Relaxed structures: amorphous Sn76Mg19Ga5 oxide

A learned potential made each cell by melting and quenching, and DFT then relaxed it at 0 K.

A cell of the glass, with its volume free (Ga2Mg7O64Sn27), relaxed in r2SCAN+rVV10:
100
Lattice="10.796 0 0 0 10.796 0 0 0 10.796" pbc="T T T"
O 7.13 9.53 0.009
O 1.132 0.557 0.249
Mg 8.238 3.751 0.179
O 9.848 4.956 0.381
O 2.49 8.832 0.532
O 4.464 3.093 0.617
Ga 8.818 9.287 0.567
O 6.982 1.43 1.078
O 8.807 7.417 1.1
O 1.054 2.924 1.218
Sn 4.921 1.261 1.283
Mg 5.773 8.477 1.264
Sn 5.321 4.843 1.486
Sn 10.645 1.177 1.586
O 9.274 2.646 1.738
Mg 0.269 8.068 1.658
O 6.302 6.58 1.824
O 5.03 10.165 1.845
O 7.083 4.038 1.865
O 1.083 6.182 1.924
O 9.864 9.981 1.951
O 3.07 1.079 2.15
Sn 10.767 4.458 2.054
Sn 3.132 9.739 2.331
O 3.629 4.818 2.563
O 4.158 7.915 2.637
Mg 2.482 2.954 2.819
Sn 7.564 2.325 2.871
Sn 2.763 6.587 2.914
Sn 8.052 6.771 2.866
O 5.532 2.095 3.112
O 1.603 8.566 3.087
O 7.389 8.692 3.222
O 9.402 5.329 3.313
O 9.937 7.867 3.462
O 10.572 0.849 3.571
O 0.733 3.578 3.71
Sn 9.082 9.77 3.792
O 7.863 0.578 4.061
O 3.334 10.423 4.279
O 8.492 3.189 4.441
Sn 4.573 1.253 4.632
O 3.16 2.66 4.709
O 7.446 6.374 4.808
Sn 10.356 2.343 4.857
O 2.181 6.501 4.874
Sn 0.671 7.971 4.867
Mg 6.368 8.265 4.928
Sn 8.946 5.084 5.358
O 10.261 9.558 5.411
O 5.604 10.356 5.368
O 4.732 4.709 5.476
O 4.608 7.79 5.725
O 6.091 2.141 5.843
O 0.967 1.495 6.032
O 10.055 6.811 6.015
Sn 7.316 0.454 6.122
O 7.751 9.187 6.052
Sn 3.708 9.538 6.077
O 10.352 3.852 6.247
O 1.802 8.998 6.19
O 9.072 1.396 6.45
Sn 3.702 6.14 6.416
O 3.67 0.915 6.549
Sn 2.441 2.625 6.607
Sn 6.041 4 6.77
Mg 0.565 10.542 6.838
O 7.963 4.345 7.03
O 2.371 4.603 7.02
Sn 9.118 8.214 7.142
O 5.432 5.842 7.657
Sn 9.547 2.714 7.956
O 4.326 9.673 8.026
O 9.91 9.747 7.994
O 6.666 0.472 8.054
O 2.776 6.925 8.202
Sn 4.63 0.966 8.313
O 5.217 3.051 8.354
O 0.145 1.328 8.597
Sn 1.325 5.395 8.599
O 10.629 6.683 8.631
O 2.897 2.177 8.659
O 7.987 7.555 8.678
O 1.828 9.845 8.675
O 0.064 3.86 8.916
Sn 6.172 6.591 9.325
O 8.147 2.486 9.416
Sn 3.206 8.62 9.442
Sn 0.167 10.326 9.621
Ga 4.047 3.782 9.687
Sn 7.34 0.644 10.014
Mg 1.297 2.53 9.956
O 2.358 4.454 9.982
O 7.623 5.424 10.017
Sn 9.299 6.568 10.102
O 5.182 0.672 10.157
O 5.009 7.983 10.152
O 4.968 5.305 10.36
O 10.408 8.545 10.541
O 9.267 0.269 10.576

A cell of the glass, with its volume free (Ga2Mg7O66Sn28), relaxed in r2SCAN+rVV10:
103
Lattice="10.8074 0 0 0 10.8074 0 0 0 10.8074" pbc="T T T"
O 5.328 8.375 0.03
Sn 6.933 9.732 0.322
Sn 4.552 1.521 0.423
O 8.735 2.988 0.495
O 10.454 7.554 0.509
Sn 2.152 4.208 0.79
O 3.7 5.574 0.83
O 6.533 4.982 0.919
O 0.86 2.557 0.975
O 8.223 0.274 1.179
O 0.466 10.261 1.236
Sn 3.832 7.564 1.281
O 5.586 0.079 1.415
Sn 7.49 6.658 1.573
O 7.891 8.555 1.566
O 5.796 2.632 1.676
Mg 10.125 3.616 1.903
O 3.259 1.107 2.02
O 9.082 5.517 2.116
Sn 1.255 1.011 2.236
Sn 7.662 1.869 2.241
Sn 5.086 4.594 2.198
O 0.817 4.87 2.166
O 1.949 7.442 2.31
Sn 0.024 6.658 2.366
O 5.418 6.788 2.398
O 3.657 9.222 2.401
Mg 9.519 9.916 2.363
O 3.324 3.786 2.638
O 10.095 1.126 2.866
O 10.186 8.27 3.155
Sn 4.592 0.022 3.29
O 8.769 3.194 3.261
O 7.55 6.795 3.696
O 6.256 4.302 3.775
O 6.109 9.513 3.845
O 1.243 10.438 3.824
Sn 2.378 8.668 3.948
O 6.842 1.266 4.012
O 1.25 2.283 4.084
Sn 8.234 4.937 4.066
Sn 2.935 3.228 4.541
O 10.013 5.939 4.531
Sn 5.882 7.579 4.506
O 9.191 10.146 4.52
O 4.264 1.661 4.613
O 3.879 7.225 4.572
Sn 10.691 0.844 4.834
O 3.634 9.932 4.883
Mg 9.737 8.198 5.028
O 2.174 5.066 5.081
Mg 5.977 2.837 5.187
O 1.135 7.816 5.245
Sn 7.352 10.468 5.209
Ga 0.451 5.321 5.66
O 7.436 8.419 5.741
O 4.378 3.979 5.759
O 8.011 4.28 5.898
O 5.768 6.308 6.12
O 9.258 1.389 6.189
Sn 3.765 5.907 6.199
Mg 3.95 0.356 6.283
O 5.883 0.228 6.506
O 0.283 3.702 6.615
O 0.878 0.623 6.739
Mg 9.224 3.205 6.902
O 10.303 8.981 6.877
O 6.294 2.711 7.228
Mg 7.072 5.346 7.192
Sn 1.344 8.114 7.223
O 0.505 6.136 7.349
O 8.014 10.286 7.359
O 3.066 7.228 7.486
O 3.556 1.784 7.67
Sn 9.963 10.781 7.697
O 8.382 6.745 7.825
Sn 7.277 8.426 7.772
O 2.794 9.841 7.818
O 5.359 8.338 7.914
O 3.143 4.614 7.963
Sn 6.845 1.034 8.189
Sn 1.176 4.427 8.302
Sn 4.652 3.369 8.43
Sn 2.021 0.853 8.564
O 8.974 3.838 8.8
O 6.018 4.862 8.808
O 8.845 1.172 8.969
O 0.764 2.462 9.006
O 0.466 7.953 9.045
Sn 4.226 9.23 9.243
O 0.464 10.585 9.329
Sn 9.504 7.142 9.497
O 6.03 10.513 9.464
O 8.233 8.797 9.597
O 6.035 2.32 9.777
Ga 9.874 2.474 9.859
O 3.398 0.253 10.057
Sn 7.414 4.171 10.109
O 0.942 4.994 10.164
O 3.545 3.104 10.412
O 8.238 6.037 10.477
O 2.789 8.324 10.455
Sn 0.934 9.009 10.673

A cell of the glass, with its volume free (Ga2Mg7O66Sn28), relaxed in r2SCAN+rVV10:
103
Lattice="10.8726 0 0 0 10.8726 0 0 0 10.8726" pbc="T T T"
Mg 2.64 2.672 0.136
O 8.3 6.123 0.183
Sn 10.019 2.02 0.269
O 4.294 1.606 0.513
O 2.879 7.473 0.517
Sn 1.614 9.064 0.54
O 10.591 0.029 0.655
O 3.192 4.463 0.745
Sn 6.314 2.224 1.026
O 8.148 1.415 1.09
O 5.375 6.401 1.182
O 5.936 4.103 1.347
O 3.715 10.014 1.303
Sn 9.456 5.106 1.534
Sn 4.599 8.167 1.517
Mg 7.563 10.336 1.464
O 10.761 3.466 1.678
O 2.187 1.712 1.901
O 10.409 6.718 2.171
O 6.194 9.07 2.241
O 5.91 0.882 2.424
Sn 4.133 5.006 2.399
O 1.283 9.395 2.405
Sn 3.901 0.882 2.578
Mg 10.527 10.48 2.799
O 8.377 4.254 2.922
O 3.817 7.028 2.998
O 8.685 9.646 2.967
Sn 1.22 3.005 3.052
O 2.054 4.896 3.12
O 4.052 2.971 3.326
O 7.759 7.012 3.644
O 0.089 1.361 3.668
Sn 9.735 7.566 3.846
O 5.438 5.317 4.104
Sn 7.118 9.033 4.1
O 3.529 10.664 4.222
Sn 7.452 5.086 4.39
O 10.777 9.141 4.465
Mg 1.873 9.353 4.45
O 6.641 3.12 4.781
O 10.326 5.928 4.927
O 5.306 8.67 4.95
O 1.085 3.417 5.013
Sn 4.193 6.906 4.97
O 6.655 0.067 5.056
Sn 1.44 5.518 5.099
O 2.258 7.432 5.099
Sn 4.65 3.452 5.192
O 3.357 5.003 5.438
O 8.517 8.517 5.589
Sn 0.053 1.775 5.655
O 9.255 3.034 5.682
Sn 7.702 1.724 5.752
Sn 4.806 10.546 5.872
O 1.1 10.816 5.919
O 9.309 0.526 6.023
O 4.302 1.691 6.227
O 7.759 5.614 6.278
Sn 10.144 9.636 6.428
Mg 9.665 4.834 6.603
O 4.83 6.827 6.81
O 0.239 8.015 6.889
O 5.256 4.053 7.014
O 3.24 9.619 6.972
O 0.961 5.244 7.122
Mg 8.292 7.401 7.221
O 1.288 2.045 7.341
O 6.73 1.655 7.5
O 5.655 9.734 7.648
Mg 6.138 5.64 7.668
Sn 1.979 0.151 7.83
Sn 4.337 8.176 8.122
O 8.73 9.326 8.146
Sn 4.749 2.643 8.227
O 9.926 3.714 8.263
O 9.549 6.351 8.323
O 0.152 10.435 8.255
Sn 1.028 3.65 8.548
Sn 0.593 6.958 8.463
O 6.754 7.392 8.491
O 3.742 0.979 8.678
O 2.637 7.24 8.677
O 7.216 4.718 8.988
O 3.083 3.658 9.075
Ga 7.418 1.509 9.174
Sn 6.966 9.19 9.211
Ga 8.984 4.912 9.368
O 4.87 5.842 9.441
O 9.137 1.087 9.47
O 6.097 2.654 9.85
O 1.039 5.414 9.8
Sn 9.852 9.972 9.811
O 2.394 10.156 9.852
O 6.356 0.12 10.072
Sn 3.025 5.777 10.125
O 0.218 8.324 10.129
O 4.962 8.791 10.061
O 0.893 2.393 10.162
Sn 4.302 10.762 10.302
Sn 6.437 5.442 10.68
O 8.222 9.289 10.778
O 9.025 3.759 10.858

A cell of the glass, with its volume free (Ga2Mg7O66Sn28), relaxed in r2SCAN+rVV10:
103
Lattice="10.7974 0 0 0 10.7974 0 0 0 10.7974" pbc="T T T"
O 1.064 3.985 0.026
Sn 4.546 1.9 0.191
O 2.504 9.066 0.344
O 6.108 0.434 0.353
Mg 6.071 4.569 0.397
Sn 10.393 0.368 0.504
O 9.584 7.239 0.634
O 1.614 6.72 0.89
O 4.506 6.036 0.975
O 7.593 3.327 1.069
O 8.514 0.372 1.257
O 3.528 0.694 1.381
O 4.939 3.338 1.613
Sn 7.042 9.793 1.565
O 10.069 5.068 1.816
O 5.06 8.883 1.813
Sn 1.287 8.398 2.007
O 10.608 9.811 2.031
O 6.804 5.537 2.174
Sn 8.642 6.395 2.249
O 0.064 1.581 2.386
Mg 2.187 1.645 2.457
Mg 3.457 4.576 2.497
Sn 5.392 7.027 2.544
O 7.438 8.064 2.524
O 1.875 3.498 2.555
Mg 6.792 3.329 2.833
O 6.213 0.204 2.952
Sn 4.237 10.434 3.002
Sn 10.744 3.602 3.052
O 2.424 9.64 3.156
O 3.513 6.576 3.264
Ga 10.046 0.231 3.412
O 8.697 3.682 3.694
O 0.635 7.716 3.687
O 8.435 0.897 3.906
O 3.693 1.395 3.875
O 8.916 6.535 4.236
O 4.167 4.375 4.512
O 0.544 4.807 4.472
O 5.692 6.937 4.559
O 6.409 2.381 4.729
O 5.107 9.715 4.812
Mg 1.554 9.05 4.896
Sn 6.741 0.198 4.965
O 0.014 10.421 4.959
Mg 10.752 6.549 5.056
O 10.563 2.371 5.239
O 7.972 9.215 5.183
Sn 8.52 2.519 5.287
Sn 3.746 6.246 5.253
Sn 7.456 7.319 5.256
Sn 4.291 2.559 5.372
O 2.273 2.647 5.857
O 3.113 8.086 5.878
O 2.453 10.593 5.877
O 1.87 5.965 6.204
Sn 0.841 4.09 6.32
O 8.22 0.757 6.38
O 0.24 8.166 6.366
Sn 9.569 9.67 6.438
Sn 1.079 1.103 6.471
O 5.308 0.809 6.577
Sn 4.075 9.736 6.592
O 10.037 5.343 6.683
O 7.254 6.165 6.831
O 4.551 6.075 7.119
O 4.876 3.269 7.213
O 7.923 3.188 7.336
O 5.749 8.951 7.54
O 10.546 0.106 7.6
O 0.026 2.705 7.727
Sn 1.601 7.347 7.685
Ga 6.218 2.139 7.892
O 8.544 8.777 7.853
O 1.997 4.206 8.029
Sn 8.638 5.106 8.037
Mg 9.189 1.489 8.083
O 2.633 9.027 8.24
O 2.087 1.144 8.287
Sn 5.991 6.948 8.356
Sn 3.903 4.574 8.461
O 7.257 0.736 8.781
O 2.816 6.369 9.089
O 0.083 6.979 9.066
Sn 1.357 2.76 9.346
O 7.834 6.656 9.256
O 4.248 0.205 9.435
O 5.539 5.27 9.386
Sn 6.002 9.982 9.367
Sn 9.242 8.224 9.627
Sn 2.255 10.422 9.619
O 9.453 4.53 9.696
O 6.052 2.723 9.755
O 5.106 8.106 9.847
O 3.402 3.099 9.861
O 9.556 1.684 10.011
O 10.713 9.623 10.049
O 7.546 9.149 10.462
Sn 7.683 1.797 10.716
Sn 0.03 5.625 10.731
Sn 3.415 7.312 10.706
O 1.396 1.095 10.77

A cell of the glass, with its volume free (Ga2Mg7O66Sn28), relaxed in r2SCAN+rVV10:
103
Lattice="10.9641 0 0 0 10.9641 0 0 0 10.9641" pbc="T T T"
O 7.777 2.622 0.011
O 5.08 1.04 0.11
Sn 10.13 10.495 0.083
O 3.362 6.479 0.163
Sn 5.235 5.969 0.289
O 5.514 8.036 0.438
Ga 6.664 1.48 0.848
Sn 0.925 2.113 0.94
O 2.935 2.32 0.937
Sn 3.416 8.332 0.863
O 9.996 1.331 0.969
Mg 10.817 7.654 1.059
Sn 7.189 8.815 1.243
O 8.582 7.254 1.315
Sn 3.607 0.458 1.433
O 1.683 7.798 1.718
O 6.645 10.666 1.657
O 10.359 9.538 1.883
O 1.594 0.473 2.13
O 5.784 5.535 2.144
Mg 9.157 2.691 2.203
O 0.145 3.33 2.304
O 3.935 9.62 2.294
O 7.091 2.031 2.588
O 8.406 4.401 2.848
Sn 7.703 6.227 2.96
O 6.757 8.054 3.068
Ga 0.596 10.176 3.127
O 4.496 1.07 3.183
O 2.674 4.974 3.234
O 0.13 6.11 3.427
Sn 2.008 6.934 3.497
Sn 6.37 0.319 3.562
O 3.983 7.242 3.624
O 8.241 10.318 3.802
Sn 0.914 4.115 3.945
Sn 4.673 5.333 3.913
O 1.502 8.834 4.136
O 9.217 2.318 4.191
Sn 7.252 3.341 4.28
O 5.098 3.372 4.289
Mg 3.895 9.205 4.281
O 8.844 7.342 4.414
O 6.664 5.428 4.541
O 5.693 9.853 4.804
O 10.958 10.758 4.848
Sn 3.59 1.755 4.885
O 1.904 2.729 4.917
Sn 7.446 8.781 4.91
O 2.922 10.84 5.128
Sn 9.128 0.581 5.17
O 7.034 1.319 5.155
O 10.477 4.491 5.398
Sn 10.455 6.597 5.417
O 1.588 6.221 5.478
O 4.163 5.306 5.949
O 3.263 8.395 6.099
Sn 1.482 9.665 6.088
O 6.298 7.647 6.168
O 7.411 3.544 6.34
O 8.371 9.85 6.447
O 4.68 2.024 6.527
O 10.902 8.234 6.574
O 9.015 5.94 6.769
O 9.233 1.665 6.947
Mg 6.864 1.625 7.042
Sn 9.324 3.864 6.961
Sn 5.008 3.913 7.137
Sn 2.721 6.137 7.179
O 1.281 0.393 7.359
Sn 4.758 8.585 7.446
Sn 7.39 6.741 7.603
O 0.047 3.284 8.015
O 6.241 5.234 8.12
O 0.951 6.06 8.131
O 3.297 4.311 8.22
O 1.695 8.993 8.222
Sn 10.781 1.352 8.269
O 4.202 10.28 8.262
O 6.837 0.292 8.429
O 3.995 7.039 8.381
O 5.968 2.689 8.522
Sn 8.015 9.744 8.543
O 6.483 8.349 8.591
O 8.931 7.791 8.712
Sn 0.115 7.787 8.75
O 8.852 4.413 8.934
O 9.69 10.807 8.999
Mg 5.127 0.881 9.077
O 3.268 1.579 9.123
Sn 2.382 10.714 9.053
Mg 0.109 4.739 9.422
Sn 7.023 3.91 9.68
Sn 3.178 3.318 10.038
O 0.807 0.797 10.093
O 10.646 6.395 10.392
Mg 8.767 6.553 10.416
O 0.16 8.899 10.424
O 1.247 3.619 10.511
O 7.075 5.726 10.548
O 4.966 4.076 10.594
O 8.24 9.656 10.707
O 2.99 10.057 10.871

A cell of the glass, with its volume free (Ga2Mg7O66Sn28), relaxed in r2SCAN+rVV10:
103
Lattice="10.9228 0 0 0 10.9228 0 0 0 10.9228" pbc="T T T"
O 0.547 0.061 0.121
Mg 4 1.236 0.168
O 10.081 2.702 0.327
O 9.886 5.557 0.328
O 5.047 10.34 0.409
O 7.168 6.689 0.455
O 4.597 5.106 0.582
O 4.908 2.584 1.234
Sn 9.072 7.213 1.153
O 3.625 7.404 1.269
O 8.156 9.002 1.26
O 7.073 4.21 1.418
Sn 3.496 9.404 1.38
Sn 10.161 0.936 1.465
Sn 9.086 4.065 1.53
O 3.083 0.421 1.79
O 1.393 8.944 1.808
Ga 6.598 5.991 2.192
O 8.586 2.142 2.42
Sn 4.077 3.935 2.383
O 2.285 4.754 2.481
O 8.461 5.778 2.673
O 0.682 1.646 2.781
O 10.328 4.154 3.033
O 9.883 7.892 3.042
O 9.691 10.623 3.001
O 5.092 5.468 3.217
O 4.106 9.066 3.231
Sn 8.153 9.285 3.177
O 6.752 7.599 3.315
O 6.631 10.807 3.276
Mg 3.786 7.055 3.419
Sn 2.443 0.75 3.586
Sn 1.15 3.566 3.662
O 3.044 2.68 3.844
Sn 0.721 8.513 3.763
Sn 7.382 1.654 3.944
O 5.822 2.838 4.226
O 2.003 7.115 4.334
Mg 9.547 5.332 4.409
O 1.171 10.374 4.431
Mg 10.481 0.735 4.513
Sn 5.359 9.822 4.59
O 3.76 0.135 4.968
O 0.541 4.882 5.135
O 7.494 9.168 5.149
O 8.674 1.003 5.28
O 0.572 2.229 5.274
Sn 6.839 7.162 5.341
O 4.919 7.886 5.321
O 8.772 6.713 5.58
O 0.032 8.555 5.781
Sn 5.133 3.789 5.873
O 6.603 5.193 5.854
O 3.78 5.373 5.884
O 9.107 4.01 5.962
O 5.966 0.149 6.138
Sn 1.773 5.941 6.224
Mg 7.88 10.661 6.579
Sn 10.77 3.259 6.817
Sn 4.115 0.489 6.948
O 3.908 2.563 6.925
Mg 1.465 9.336 6.919
O 2.421 7.62 7.049
Sn 9.763 7.577 7.082
O 6.636 3.009 7.165
O 2.191 0.209 7.33
Sn 4.32 7.233 7.32
O 1.572 4.06 7.432
O 6.306 7.268 7.406
Sn 7.889 4.661 7.471
O 0.19 6.222 7.611
O 4.29 9.335 7.625
O 8.891 9.271 7.652
O 10.776 1.635 8.285
O 7.987 0.708 8.372
O 8.572 6.471 8.379
O 9.493 3.819 8.528
O 3.751 5.569 8.532
Ga 6.348 1.848 8.596
O 0.483 9.628 8.74
O 5.044 0.554 8.796
Sn 3.04 3.599 8.752
Sn 1.323 0.504 9.13
O 6.632 4.994 9.15
O 4.834 2.949 9.425
Sn 6.815 6.965 9.408
Sn 9.177 2.055 9.513
O 6.898 9 9.547
Sn 4.887 9.574 9.528
Mg 0.268 5.555 9.646
O 4.758 7.527 9.603
Sn 8.697 9.802 9.573
O 2.564 1.852 9.764
O 7.308 2.515 10.075
O 2.019 4.594 10.201
O 1.437 7.105 10.22
O 2.788 9.72 10.267
O 9.853 8.298 10.425
Sn 3.236 6.25 10.541
Sn 0.883 8.928 10.682
O 8.94 0.41 10.781
Sn 5.96 3.846 10.763
